Relaxed crystal structures

LaC2BrO6 (C2/c), relaxed in r2SCAN+rVV10:
{"group": "C2/c", "cell": {"a": 9.788, "b": 9.087, "c": 7.941, "beta": 125.3}, "sites": [["La", "4e", 0, 0.071, 0.25], ["C", "8f", 0.2344, 0.3598, 0.2082], ["Br", "4e", 0, 0.6039, 0.25], ["O", "8f", 0.1373, 0.0866, 0.6243], ["O", "8f", 0.1381, 0.2673, 0.2017], ["O", "8f", 0.2196, 0.4134, 0.0435]]}

Cs3(CO3)Cl (R-3c), relaxed in r2SCAN+rVV10:
{"group": "R-3c", "cell": {"a": 9.688, "c": 15.151}, "sites": [["Cs", "18e", 0.3519, 0, 0.25], ["C", "6a", 0, 0, 0.25], ["O", "18e", 0.8662, 0, 0.25], ["Cl", "6b", 0, 0, 0]]}

Cs3(CO3)Cl (Pnma), relaxed in r2SCAN+rVV10:
{"group": "Pnma", "cell": {"a": 9.568, "b": 5.077, "c": 17.345}, "sites": [["Cs", "4c", 0.1742, 0.25, 0.9972], ["Cs", "4c", 0.2825, 0.25, 0.283], ["Cs", "4c", 0.0747, 0.25, 0.6391], ["Cl", "4c", 0.096, 0.25, 0.4387], ["C", "4c", 0.442, 0.25, 0.66], ["O", "4c", 0.576, 0.25, 0.6696], ["O", "4c", 0.3602, 0.25, 0.7195], ["O", "4c", 0.3894, 0.25, 0.5911]]}

K2Mg(CO3)2 (R-3m), relaxed in r2SCAN+rVV10:
{"group": "R-3m", "cell": {"a": 5.135, "c": 16.881}, "sites": [["K", "6c", 0, 0, 0.2103], ["Mg", "3a", 0, 0, 0], ["C", "6c", 0, 0, 0.4046], ["O", "18h", 0.1448, 0.8552, 0.5941]]}

KTlCO3 (C2/c), relaxed in r2SCAN+rVV10:
{"group": "C2/c", "cell": {"a": 5.848, "b": 9.841, "c": 6.669, "beta": 99}, "sites": [["K", "4a", 0, 0, 0], ["Tl", "4e", 0, 0.3341, 0.25], ["C", "4e", 0, 0.6576, 0.25], ["O", "4e", 0, 0.7883, 0.25], ["O", "8f", 0.1689, 0.4087, 0.6912]]}

MgCd(CO3)2 (R-3), relaxed in r2SCAN+rVV10:
{"group": "R-3", "cell": {"a": 4.774, "c": 15.409}, "sites": [["Mg", "3a", 0, 0, 0], ["Cd", "3b", 0, 0, 0.5], ["C", "6c", 0, 0, 0.2552], ["O", "18f", 0.03, 0.2829, 0.7452]]}

Na2Ca2(CO3)3 (Amm2), relaxed in r2SCAN+rVV10:
{"group": "Amm2", "cell": {"a": 4.928, "b": 10.956, "c": 7}, "sites": [["Na", "2a", 0, 0, 0], ["Na", "2b", 0.5, 0, 0.3106], ["Ca", "4d", 0, 0.216, 0.3834], ["C", "2a", 0, 0, 0.6105], ["C", "4e", 0.5, 0.2058, 0.0568], ["O", "2a", 0, 0, 0.4235], ["O", "4d", 0, 0.1023, 0.6983], ["O", "4e", 0.5, 0.1934, 0.4649], ["O", "8f", 0.2729, 0.1544, 0.1007]]}

KTlCO3 (P-3m1), relaxed in r2SCAN+rVV10:
{"group": "P-3m1", "cell": {"a": 5.359, "c": 7.703}, "sites": [["K", "2d", "1/3", "2/3", 0.0872], ["Tl", "2d", "1/3", "2/3", 0.5857], ["C", "2c", 0, 0, 0.2003], ["O", "6i", 0.1391, 0.8609, 0.8025]]}
